Relaxed structures from a DFT study of the reaction GeH4(g) + Cl* → H* + GeH3Cl(g) (exchange with a surface group; the two bonds swap partners) at a surface Si atom on Cl-covered Si(111)

They can include metastable forms and reference structures, such as a clean host or a free molecule. Learned potentials proposed many of the starting structures, and made any amorphous part.

A slab (Cl9H9Si72), relaxed in r2SCAN+rVV10 with the first 27 atoms held:
90
Lattice="11.5311 0 0 -5.7655 9.9862 0 0 0 32.5" pbc="T T F"
H 0 0 6
H 3.844 0 6
H 7.687 0 6
H -1.922 3.329 6
H 1.922 3.329 6
H 5.765 3.329 6
H -3.844 6.657 6
H 0 6.657 6
H 3.844 6.657 6
Si 0 0 7.49
Si 3.844 0 7.49
Si 7.687 0 7.49
Si -1.922 3.329 7.49
Si 1.922 3.329 7.49
Si 5.765 3.329 7.49
Si -3.844 6.657 7.49
Si 0 6.657 7.49
Si 3.844 6.657 7.49
Si 0 2.219 8.275
Si 3.844 2.219 8.275
Si 7.687 2.219 8.275
Si -1.922 5.548 8.275
Si 1.922 5.548 8.275
Si 5.766 5.548 8.275
Si -3.844 8.877 8.275
Si 0 8.877 8.275
Si 3.844 8.877 8.275
Si 0 2.219 10.624
Si 3.844 2.219 10.624
Si 7.688 2.219 10.624
Si -1.921 5.548 10.624
Si 1.922 5.548 10.624
Si 5.766 5.548 10.624
Si -3.843 8.876 10.624
Si 0 8.876 10.624
Si 3.844 8.876 10.624
Si 1.923 1.109 11.409
Si 5.766 1.109 11.409
Si 9.61 1.109 11.409
Si 0.001 4.438 11.409
Si 3.845 4.438 11.409
Si 7.688 4.438 11.409
Si -1.921 7.767 11.41
Si 1.923 7.767 11.409
Si 5.766 7.767 11.409
Si 1.923 1.109 13.762
Si 5.767 1.109 13.762
Si 9.611 1.109 13.762
Si 0.001 4.437 13.762
Si 3.845 4.438 13.762
Si 7.689 4.437 13.762
Si -1.92 7.766 13.762
Si 1.923 7.766 13.762
Si 5.767 7.766 13.762
Si 3.846 -0.001 14.548
Si -1.92 3.327 14.548
Si 1.924 3.328 14.548
Si 5.768 3.328 14.548
Si -3.842 6.656 14.548
Si 0.002 6.656 14.548
Si 3.846 6.656 14.548
Si -5.763 9.985 14.548
Si 1.924 9.985 14.548
Si -1.92 3.327 16.904
Si 1.924 3.327 16.904
Si 5.768 3.327 16.904
Si -3.842 6.656 16.904
Si 0.002 6.656 16.904
Si 3.846 6.656 16.904
Si -5.764 9.985 16.904
Si -1.92 9.985 16.904
Si 1.924 9.985 16.904
Si 0.002 2.217 17.674
Si 3.846 2.218 17.674
Si 7.69 2.217 17.674
Si -1.92 5.546 17.674
Si 1.924 5.546 17.674
Si 5.768 5.546 17.674
Si -3.841 8.875 17.674
Si 0.002 8.875 17.674
Si 3.846 8.875 17.674
Cl 0.003 2.217 19.736
Cl 3.847 2.218 19.736
Cl 7.691 2.217 19.736
Cl -1.918 5.546 19.736
Cl 1.925 5.546 19.736
Cl 5.769 5.546 19.736
Cl -3.84 8.875 19.736
Cl 0.003 8.876 19.736
Cl 3.846 8.875 19.736

A slab (Cl9GeH13Si72), relaxed in r2SCAN+rVV10 with the first 27 atoms held:
95
Lattice="11.5311 0 0 -5.7655 9.9862 0 0 0 32.5" pbc="T T F"
H 0 0 6
H 3.844 0 6
H 7.687 0 6
H -1.922 3.329 6
H 1.922 3.329 6
H 5.765 3.329 6
H -3.844 6.657 6
H 0 6.657 6
H 3.844 6.657 6
Si 0 0 7.49
Si 3.844 0 7.49
Si 7.687 0 7.49
Si -1.922 3.329 7.49
Si 1.922 3.329 7.49
Si 5.765 3.329 7.49
Si -3.844 6.657 7.49
Si 0 6.657 7.49
Si 3.844 6.657 7.49
Si 0 2.219 8.275
Si 3.844 2.219 8.275
Si 7.687 2.219 8.275
Si -1.922 5.548 8.275
Si 1.922 5.548 8.275
Si 5.766 5.548 8.275
Si -3.844 8.877 8.275
Si 0 8.877 8.275
Si 3.844 8.877 8.275
Si 0 2.219 10.623
Si 3.844 2.219 10.624
Si 7.688 2.219 10.624
Si -1.922 5.548 10.624
Si 1.922 5.548 10.624
Si 5.766 5.549 10.624
Si -3.844 8.877 10.624
Si 0 8.877 10.624
Si 3.844 8.877 10.624
Si 1.922 1.11 11.41
Si 5.766 1.11 11.409
Si 9.61 1.11 11.409
Si 0.001 4.438 11.409
Si 3.845 4.438 11.41
Si 7.688 4.438 11.41
Si -1.921 7.767 11.409
Si 1.923 7.767 11.409
Si 5.766 7.767 11.41
Si 1.922 1.11 13.762
Si 5.767 1.11 13.762
Si 9.611 1.109 13.762
Si 0.001 4.438 13.762
Si 3.845 4.438 13.763
Si 7.688 4.438 13.763
Si -1.921 7.767 13.761
Si 1.924 7.767 13.762
Si 5.766 7.768 13.763
Si 3.845 0.001 14.547
Si 7.69 0 14.547
Si -1.92 3.328 14.548
Si 1.923 3.328 14.549
Si 5.767 3.328 14.549
Si -3.842 6.658 14.547
Si 0.002 6.657 14.546
Si 3.846 6.657 14.55
Si 0.002 0 14.551
Si 0.002 0 16.909
Si 3.844 0.001 16.902
Si 7.69 0 16.903
Si -1.921 3.328 16.904
Si 1.923 3.329 16.906
Si 5.768 3.328 16.906
Si -3.843 6.658 16.903
Si 0.001 6.657 16.901
Si 3.845 6.657 16.906
Si 0.002 2.22 17.677
Si 3.846 2.219 17.676
Si 7.69 2.218 17.676
Si -1.921 5.548 17.669
Si 1.923 5.548 17.676
Si 5.768 5.547 17.676
Si -3.841 8.876 17.677
Si 0.001 8.877 17.668
Si 3.845 8.876 17.677
Cl 0.002 2.226 19.74
Cl 3.848 2.214 19.738
Cl 7.693 2.215 19.738
Cl -1.919 5.549 19.731
Cl 5.775 5.549 19.738
Cl 1.919 5.551 19.739
Cl -3.834 8.872 19.739
Cl 0.001 8.878 19.73
Cl 3.84 8.872 19.74
H -0.133 5.325 22.48
H -1.367 7.48 22.488
H 1.117 7.47 22.48
Ge -0.126 6.757 22.991
H -0.117 6.754 24.511

A slab (Cl9GeH13Si72), relaxed in r2SCAN+rVV10 with the first 27 atoms held:
95
Lattice="11.5311 0 0 -5.7655 9.9862 0 0 0 32.5" pbc="T T F"
H 0 0 6
H 3.844 0 6
H 7.687 0 6
H -1.922 3.329 6
H 1.922 3.329 6
H 5.765 3.329 6
H -3.844 6.657 6
H 0 6.657 6
H 3.844 6.657 6
Si 0 0 7.49
Si 3.844 0 7.49
Si 7.687 0 7.49
Si -1.922 3.329 7.49
Si 1.922 3.329 7.49
Si 5.765 3.329 7.49
Si -3.844 6.657 7.49
Si 0 6.657 7.49
Si 3.844 6.657 7.49
Si 0 2.219 8.275
Si 3.844 2.219 8.275
Si 7.687 2.219 8.275
Si -1.922 5.548 8.275
Si 1.922 5.548 8.275
Si 5.766 5.548 8.275
Si -3.844 8.877 8.275
Si 0 8.877 8.275
Si 3.844 8.877 8.275
Si 0.001 2.219 10.624
Si 3.844 2.219 10.624
Si 7.688 2.219 10.624
Si -1.921 5.548 10.624
Si 1.923 5.548 10.624
Si 5.766 5.548 10.624
Si -3.843 8.876 10.624
Si 0.001 8.876 10.624
Si 3.844 8.876 10.624
Si 1.923 1.109 11.409
Si 5.767 1.109 11.409
Si 9.61 1.109 11.409
Si 0.001 4.438 11.409
Si 3.845 4.438 11.409
Si 7.689 4.438 11.409
Si -1.921 7.766 11.41
Si 1.923 7.766 11.41
Si 5.767 7.766 11.41
Si 1.924 1.108 13.762
Si 5.768 1.109 13.762
Si 9.611 1.109 13.762
Si 0.002 4.437 13.762
Si 3.846 4.438 13.762
Si 7.689 4.438 13.762
Si -1.92 7.766 13.762
Si 1.924 7.766 13.762
Si 5.768 7.766 13.763
Si -1.92 3.328 14.547
Si 1.924 3.327 14.547
Si 5.768 3.328 14.547
Si 0.003 6.656 14.549
Si 3.846 6.656 14.549
Si -5.763 9.985 14.547
Si -1.919 9.985 14.548
Si 1.925 9.985 14.548
Si -3.841 6.656 14.55
Si -1.92 3.328 16.902
Si 1.926 3.328 16.903
Si 5.769 3.328 16.903
Si -3.841 6.657 16.907
Si 0.003 6.656 16.905
Si 3.847 6.656 16.906
Si -5.763 9.984 16.903
Si -1.919 9.984 16.903
Si 1.925 9.985 16.905
Si 0.003 2.218 17.669
Si 3.848 2.217 17.671
Si 7.691 2.218 17.674
Si -1.918 5.546 17.676
Si 1.925 5.546 17.675
Si 5.769 5.546 17.676
Si -3.84 8.877 17.676
Si 0.003 8.875 17.675
Si 3.847 8.875 17.676
Cl -0.007 2.217 19.732
Cl 3.847 2.217 19.733
Cl 7.69 2.218 19.736
Cl -1.914 5.542 19.739
Cl 1.926 5.542 19.737
Cl 5.767 5.544 19.738
Cl -3.841 8.884 19.738
Cl 0.003 8.874 19.737
Cl 3.85 8.877 19.738
H 2.236 3.619 22.326
H 2.03 1.145 22.355
Ge 1.629 2.433 23.056
H 0.114 2.558 23.051
H 2.124 2.411 24.493

A slab (Cl8H10Si72), relaxed in r2SCAN+rVV10 with the first 27 atoms held:
90
Lattice="11.5311 0 0 -5.7655 9.9862 0 0 0 32.5" pbc="T T F"
H 0 0 6
H 3.844 0 6
H 7.687 0 6
H -1.922 3.329 6
H 1.922 3.329 6
H 5.765 3.329 6
H -3.844 6.657 6
H 0 6.657 6
H 3.844 6.657 6
Si 0 0 7.49
Si 3.844 0 7.49
Si 7.687 0 7.49
Si -1.922 3.329 7.49
Si 1.922 3.329 7.49
Si 5.765 3.329 7.49
Si -3.844 6.657 7.49
Si 0 6.657 7.49
Si 3.844 6.657 7.49
Si 0 2.219 8.275
Si 3.844 2.219 8.275
Si 7.687 2.219 8.275
Si -1.922 5.548 8.275
Si 1.922 5.548 8.275
Si 5.766 5.548 8.275
Si -3.844 8.877 8.275
Si 0 8.877 8.275
Si 3.844 8.877 8.275
Si 0.001 2.219 10.624
Si 3.844 2.219 10.624
Si 7.688 2.219 10.624
Si -1.922 5.548 10.624
Si 1.922 5.548 10.623
Si 5.766 5.548 10.624
Si -3.843 8.876 10.625
Si 0 8.876 10.624
Si 3.845 8.876 10.624
Si 1.923 1.108 11.412
Si 5.766 1.109 11.409
Si 9.611 1.109 11.409
Si 0.001 4.438 11.408
Si 3.845 4.438 11.408
Si 7.688 4.439 11.409
Si -1.921 7.767 11.412
Si 1.923 7.767 11.408
Si 5.767 7.767 11.412
Si 1.923 1.109 13.765
Si 5.766 1.108 13.762
Si 9.611 1.108 13.762
Si 0.002 4.438 13.759
Si 3.844 4.438 13.759
Si 7.689 4.438 13.762
Si -1.92 7.766 13.765
Si 1.923 7.765 13.759
Si 5.767 7.766 13.765
Si -1.92 3.328 14.545
Si 1.924 3.329 14.547
Si 5.767 3.328 14.545
Si 0.003 6.656 14.547
Si 3.845 6.656 14.547
Si 1.924 9.985 14.545
Si -3.842 6.656 14.552
Si -5.764 9.985 14.552
Si -1.92 9.985 14.552
Si -1.92 3.327 16.901
Si 1.924 3.34 16.901
Si 5.767 3.328 16.901
Si 0.012 6.65 16.901
Si 3.835 6.65 16.901
Si -3.842 6.655 16.911
Si -5.764 9.985 16.911
Si -1.919 9.985 16.911
Si 1.924 9.985 16.901
Si 0.007 2.223 17.668
Si 3.842 2.223 17.668
Si 7.69 2.218 17.67
Si -1.913 5.547 17.668
Si 1.924 5.546 17.702
Si 5.761 5.548 17.668
Si -3.841 8.875 17.678
Si 0.005 8.869 17.668
Si 3.844 8.868 17.668
H 1.924 5.546 19.192
Cl 7.69 2.217 19.734
Cl 0.021 2.251 19.733
Cl 3.83 2.25 19.733
Cl -1.881 5.545 19.733
Cl 5.732 5.545 19.733
Cl 0.023 8.843 19.733
Cl 3.826 8.842 19.732
Cl -3.841 8.875 19.742
